Relaxed surfaces of MoNb7Co8Sn8 (F-43m)

Miller indices refer to the conventional cell with roughly a = 11.8 Å. A slab's termination, or an adsorbate's site, needn't be the most stable one. Unless it was free, the lattice is the bulk crystal's, which may come from another functional.

A (111) slab (16 Co, 2 Mo, 14 Nb and 16 Sn atoms), relaxed in r2SCAN with the first 24 atoms held:
48
Lattice="8.3724 0 0 -4.1862 7.2508 0 0 0 26.7431" pbc="T T F"
Sn 2.087 1.205 10.803
Sn 6.285 1.205 10.803
Sn 0 4.834 10.808
Sn 4.186 4.84 10.803
Co 0 0 11.629
Co -2.092 3.626 11.662
Co 2.092 3.626 11.662
Co 0 7.249 11.662
Nb 0 2.422 12.513
Nb 4.186 2.417 12.517
Nb -2.089 6.04 12.513
Nb 2.089 6.04 12.513
Sn 0 0 14.226
Sn -2.087 3.629 14.231
Sn 2.087 3.629 14.231
Sn 0 7.244 14.231
Co 0 2.448 15.092
Co 4.186 2.417 15.082
Co -2.066 6.027 15.092
Co 2.066 6.027 15.092
Nb 2.098 1.211 15.939
Nb 6.275 1.211 15.939
Mo 0 4.834 15.935
Nb 4.186 4.829 15.939
Sn 0 2.4 7.467
Sn 4.186 2.417 7.501
Sn -2.107 6.051 7.467
Sn 2.107 6.051 7.467
Co 2.064 1.192 8.298
Co 6.308 1.192 8.298
Co 0 4.834 8.276
Co 4.186 4.867 8.298
Mo 0 0 9.048
Nb -2.085 3.63 9.057
Nb 2.085 3.63 9.057
Nb 0 7.241 9.057
Sn 0 2.422 17.653
Sn 4.186 2.417 17.663
Sn -2.089 6.04 17.653
Sn 2.089 6.04 17.653
Co 0 4.834 18.442
Co 2.095 1.209 18.516
Co 6.278 1.209 18.516
Co 4.186 4.832 18.516
Nb 0 0 19.253
Nb 4.186 0 19.26
Nb -2.093 3.625 19.26
Nb 2.093 3.625 19.26

A (111) slab (16 Co, 2 Mo, 14 Nb and 16 Sn atoms), relaxed in r2SCAN with the first 24 atoms held:
48
Lattice="8.3724 0 0 -4.1862 7.2508 0 0 0 26.7515" pbc="T T F"
Sn 0 2.41 10.817
Sn 4.186 2.417 10.813
Sn -2.099 6.046 10.817
Sn 2.099 6.046 10.817
Co 2.066 1.193 11.678
Co 6.306 1.193 11.678
Co 0 4.834 11.669
Co 4.186 4.865 11.678
Mo 0 0 12.522
Nb -2.089 3.628 12.525
Nb 2.089 3.628 12.525
Nb 0 7.246 12.525
Sn 2.087 1.205 14.226
Sn 6.285 1.205 14.226
Sn 0 4.834 14.231
Sn 4.186 4.84 14.226
Co 0 0 15.052
Co -2.092 3.626 15.085
Co 2.092 3.626 15.085
Co 0 7.249 15.085
Nb 0 2.422 15.936
Nb 4.186 2.417 15.94
Nb -2.089 6.04 15.936
Nb 2.089 6.04 15.936
Sn 0 0 7.477
Sn -2.091 3.627 7.475
Sn 2.091 3.627 7.475
Sn 0 7.248 7.475
Co 0 2.416 8.281
Co 4.186 2.417 8.282
Co -2.094 6.043 8.281
Co 2.094 6.043 8.281
Nb 2.095 1.209 9.037
Nb 6.278 1.209 9.037
Nb 0 4.834 9.047
Nb 4.186 4.832 9.037
Sn 0 0 17.649
Sn 4.186 0.002 17.667
Sn 2.095 3.624 17.667
Sn 6.277 3.624 17.667
Co 0 2.415 18.526
Co 4.186 2.417 18.545
Co -2.095 6.043 18.526
Co 2.095 6.043 18.526
Mo 0 4.834 19.128
Nb 2.084 1.203 19.274
Nb 6.288 1.203 19.274
Nb 4.186 4.844 19.274

A (110) slab (24 Co, 3 Mo, 21 Nb and 24 Sn atoms), relaxed in r2SCAN with the first 24 atoms held:
72
Lattice="8.3724 0 0 0 11.8404 0 0 0 25.2727" pbc="T T F"
Nb 0 0.006 11.576
Nb 4.186 0 11.576
Co 2.092 1.481 11.576
Co 6.281 1.481 11.576
Sn 0 2.96 11.576
Sn 4.186 2.968 11.576
Nb 0 5.914 11.576
Mo 4.186 5.92 11.576
Co 2.12 7.381 11.576
Co 6.252 7.381 11.576
Sn 0 8.88 11.576
Sn 4.186 8.872 11.576
Co 4.186 4.459 13.642
Sn 2.087 0 13.675
Sn 6.285 0 13.675
Nb 2.089 2.96 13.665
Nb 6.284 2.96 13.665
Co 0 4.439 13.668
Sn 2.099 5.92 13.664
Sn 6.274 5.92 13.664
Nb 2.098 8.88 13.674
Nb 6.275 8.88 13.674
Co 0 10.38 13.696
Co 4.186 10.359 13.671
Sn 0 3.042 7.166
Sn 4.186 3.037 7.198
Sn 0 9.021 7.176
Sn 4.186 8.954 7.155
Nb 4.186 0.021 7.514
Nb 0 5.967 7.512
Nb 4.186 5.957 7.518
Mo 0 0.049 7.598
Co 2.057 1.422 7.559
Co 6.315 1.422 7.559
Co 2.087 7.376 7.556
Co 6.286 7.376 7.556
Nb 2.086 2.907 9.406
Nb 6.287 2.907 9.406
Co 0 4.455 9.45
Nb 2.095 8.831 9.398
Nb 6.278 8.831 9.398
Co 0 10.399 9.445
Co 4.186 10.364 9.442
Co 4.186 4.485 9.498
Sn 2.096 5.87 9.544
Sn 6.277 5.87 9.544
Sn 2.104 11.787 9.544
Sn 6.268 11.787 9.544
Sn 0 2.904 15.704
Sn 4.186 2.893 15.692
Sn 0 8.833 15.691
Sn 4.186 8.829 15.72
Co 2.064 1.473 15.792
Co 6.308 1.473 15.792
Nb 0 5.868 15.841
Nb 4.186 5.869 15.845
Co 2.093 7.418 15.794
Co 6.28 7.418 15.794
Mo 0 11.816 15.814
Nb 4.186 11.779 15.846
Co 0 10.379 17.606
Nb 2.093 3.008 17.728
Nb 6.279 3.008 17.728
Co 0 4.405 17.688
Co 4.186 4.397 17.678
Nb 2.068 8.922 17.727
Nb 6.304 8.922 17.727
Co 4.186 10.349 17.697
Sn 2.072 0.096 18.069
Sn 6.3 0.096 18.069
Sn 2.092 6.009 18.078
Sn 6.281 6.009 18.078

A (100) slab (16 Co, 2 Mo, 14 Nb and 16 Sn atoms), relaxed in r2SCAN with the first 20 atoms held:
48
Lattice="8.3724 0 0 0 8.3724 0 0 0 26.6407" pbc="T T F"
Sn 0 0 11.839
Sn 4.186 0 11.831
Nb 2.089 2.098 11.831
Nb 6.284 2.098 11.831
Sn 0 4.186 11.831
Sn 4.186 4.186 11.823
Nb 2.089 6.275 11.831
Nb 6.284 6.275 11.831
Co 2.066 0 13.33
Co 6.306 0 13.33
Co 2.092 4.186 13.31
Co 6.281 4.186 13.31
Mo 0 0 14.791
Nb 4.186 0 14.798
Sn 2.087 2.087 14.791
Sn 6.285 2.087 14.791
Nb 0 4.186 14.785
Nb 4.186 4.186 14.791
Sn 2.087 6.285 14.791
Sn 6.285 6.285 14.791
Co 2.088 0 7.683
Co 6.159 4.186 7.79
Sn 6.256 1.892 8.733
Sn 2.115 2.318 8.704
Sn 2.115 6.055 8.704
Sn 6.256 6.481 8.733
Nb 0.178 0 8.973
Nb 4.035 0 8.973
Mo 4.258 4.186 9.014
Nb 8.195 4.186 8.967
Co 0.002 2.092 10.365
Co 4.176 2.092 10.382
Co 0.002 6.28 10.365
Co 4.176 6.28 10.382
Co 8.371 2.041 16.213
Co 8.371 6.331 16.213
Co 4.186 2.089 16.254
Co 4.186 6.283 16.254
Nb 6.266 1.954 17.663
Nb 2.103 2.232 17.657
Nb 2.103 6.141 17.657
Nb 6.266 6.418 17.663
Sn 8.178 4.186 17.844
Sn 0.196 0 17.886
Sn 3.988 0 17.918
Sn 4.377 4.186 17.913
Co 6.285 0 18.932
Co 2.072 4.186 18.922

A (331) slab (32 Co, 4 Mo, 28 Nb and 32 Sn atoms), relaxed in r2SCAN with the first 36 atoms held:
96
Lattice="8.3724 0 0 4.1862 18.2473 0 0 0 26.3203" pbc="T T F"
Sn 4.186 3.849 11.463
Sn 8.372 3.842 11.465
Sn 6.285 12.967 11.47
Sn 10.46 12.967 11.47
Co 2.092 2.402 11.804
Co 6.281 2.402 11.804
Co 4.186 11.524 11.806
Co 8.372 11.55 11.826
Nb 4.186 0.96 12.144
Nb 8.372 0.967 12.142
Nb 6.275 10.085 12.148
Nb 10.47 10.085 12.148
Sn 2.099 7.202 12.817
Sn 6.274 7.202 12.817
Sn 4.186 16.327 12.823
Sn 8.372 16.319 12.825
Co 4.186 5.775 13.131
Co 8.372 5.761 13.161
Co 6.306 14.867 13.167
Co 10.438 14.867 13.167
Nb 2.089 4.321 13.498
Nb 6.284 4.321 13.498
Nb 4.186 13.439 13.503
Mo 8.372 13.445 13.502
Sn 2.087 1.442 14.187
Sn 6.285 1.442 14.187
Sn 4.186 10.564 14.181
Sn 8.372 10.572 14.179
Co 4.186 -0.001 14.522
Co 8.372 0.025 14.543
Co 2.095 9.125 14.52
Co 6.278 9.125 14.52
Nb 4.186 7.689 14.859
Nb 8.372 7.683 14.86
Nb 6.284 16.808 14.864
Nb 10.461 16.808 14.864
Sn 8.372 2.751 7.439
Sn 4.186 2.733 7.484
Co 2.06 1.328 7.893
Co 6.313 1.328 7.893
Nb 8.372 18.163 8.182
Mo 4.186 18.227 8.261
Sn 8.372 15.309 8.506
Sn 4.186 15.39 8.5
Sn 2.108 6.174 8.891
Sn 6.264 6.174 8.891
Co 4.186 4.768 9.132
Co 8.372 4.752 9.099
Co 6.27 13.924 9.207
Co 10.475 13.924 9.207
Nb 2.083 3.314 9.369
Nb 6.289 3.314 9.369
Nb 4.186 12.528 9.53
Nb 8.372 12.51 9.531
Sn 4.186 9.659 9.915
Sn 8.372 9.654 9.93
Sn 2.107 0.441 10.181
Sn 6.265 0.441 10.181
Co 8.372 17.245 10.4
Co 4.186 17.285 10.396
Co 2.136 8.16 10.499
Co 6.237 8.16 10.499
Mo 4.186 6.819 10.736
Nb 8.372 6.814 10.75
Nb 6.279 15.783 10.697
Nb 10.466 15.783 10.697
Sn 4.186 4.737 15.471
Sn 8.372 4.751 15.48
Sn 6.281 13.891 15.533
Sn 10.464 13.891 15.533
Co 8.372 12.513 15.838
Co 2.063 3.361 15.899
Co 6.31 3.361 15.899
Co 4.186 12.474 15.912
Mo 8.372 1.926 16.231
Nb 6.276 11.011 16.164
Nb 10.469 11.011 16.164
Nb 4.186 1.892 16.272
Sn 4.186 17.198 16.844
Sn 8.372 17.207 16.88
Co 4.186 6.648 17.042
Co 8.372 6.66 17.05
Sn 2.095 8.264 17.06
Sn 6.277 8.264 17.06
Co 6.281 15.794 17.243
Co 10.464 15.794 17.243
Nb 2.094 5.313 17.417
Nb 6.279 5.313 17.417
Nb 4.186 14.381 17.477
Nb 8.372 14.384 17.476
Co 8.372 0.917 18.319
Co 4.186 0.905 18.427
Sn 2.074 2.566 18.431
Sn 6.299 2.566 18.431
Nb 6.252 17.894 18.729
Nb 10.492 17.894 18.729

A (210) slab (32 Co, 4 Mo, 28 Nb and 32 Sn atoms), relaxed in r2SCAN with the first 44 atoms held:
96
Lattice="11.8404 0 0 -5.9202 13.238 0 0 0 25.3723" pbc="T T F"
Nb 0.006 3.971 10.701
Sn 2.96 3.971 10.701
Nb 5.914 3.971 10.701
Sn 8.88 3.971 10.701
Nb -2.96 10.588 10.707
Sn 0 10.583 10.697
Nb 2.96 10.593 10.695
Sn 5.92 10.598 10.705
Co 1.461 8.596 11.337
Co 4.439 1.987 11.362
Co 10.38 1.96 11.371
Co 7.401 8.605 11.364
Mo 0 0 12.025
Sn 2.952 0 12.025
Nb 5.92 0 12.025
Sn 8.888 0 12.025
Nb -2.96 6.625 12.028
Sn 0 6.623 12.017
Nb 2.96 6.613 12.022
Sn 5.92 6.615 12.032
Co 1.481 4.633 12.685
Co 7.381 4.642 12.712
Co -1.481 11.251 12.687
Co 4.459 11.278 12.678
Sn 0 2.64 13.345
Nb 2.96 2.65 13.343
Sn -2.96 9.267 13.349
Nb -0.006 9.267 13.349
Sn 2.96 9.267 13.349
Nb 5.927 9.267 13.349
Nb 8.88 2.645 13.354
Sn 5.92 2.655 13.352
Co 1.461 0.653 13.985
Co 7.401 0.662 14.012
Co -1.481 7.282 14.01
Co 4.459 7.255 14.019
Nb 0 5.295 14.672
Sn 2.968 5.295 14.672
Mo 5.92 5.295 14.672
Sn 8.872 5.295 14.672
Nb -2.96 11.909 14.669
Sn 0 11.911 14.68
Nb 2.96 11.92 14.675
Sn 5.92 11.918 14.665
Co 7.196 7.237 7.574
Co 1.138 7.358 7.658
Sn -0.267 5.195 7.884
Sn 5.646 5.17 7.874
Sn -3.145 11.834 7.944
Sn 2.78 11.87 7.895
Nb 2.75 5.411 8.239
Nb 8.668 5.391 8.233
Nb -0.117 11.992 8.235
Nb 5.797 12.014 8.237
Co 1.465 3.391 8.837
Co 7.382 3.379 8.843
Co -1.377 9.966 8.795
Co 4.485 10.053 8.803
Sn -0.08 1.409 9.235
Sn 5.835 1.401 9.223
Sn -2.957 8.059 9.278
Sn 2.944 8.078 9.27
Nb 2.912 1.287 9.396
Nb 8.816 1.273 9.389
Mo -0.056 7.906 9.439
Nb 5.899 7.888 9.387
Co -1.561 5.997 10.043
Co 4.339 5.983 10.042
Co 1.409 12.61 10.048
Co -4.549 12.634 10.106
Co 4.395 3.297 15.305
Co 10.29 3.269 15.322
Co 1.377 9.905 15.331
Co 7.308 9.897 15.328
Nb -0.052 1.38 15.982
Nb 5.882 1.363 15.98
Nb -2.966 7.995 15.996
Nb 2.952 8.002 15.983
Sn 2.899 1.233 16.112
Sn 0.011 7.813 16.093
Sn 5.92 7.795 16.109
Sn 8.8 1.252 16.153
Co 7.405 5.805 16.518
Co -1.474 12.474 16.539
Co 4.404 12.506 16.529
Co 1.535 5.837 16.579
Nb 2.814 3.857 17.131
Nb 8.755 3.891 17.144
Mo -0.194 10.474 17.055
Nb 5.695 10.483 17.123
Sn -0.187 4.025 17.473
Sn 5.717 4.035 17.456
Sn -3.218 10.709 17.491
Sn 2.624 10.733 17.505
Co -1.627 8.701 17.799
Co 4.226 8.696 17.793
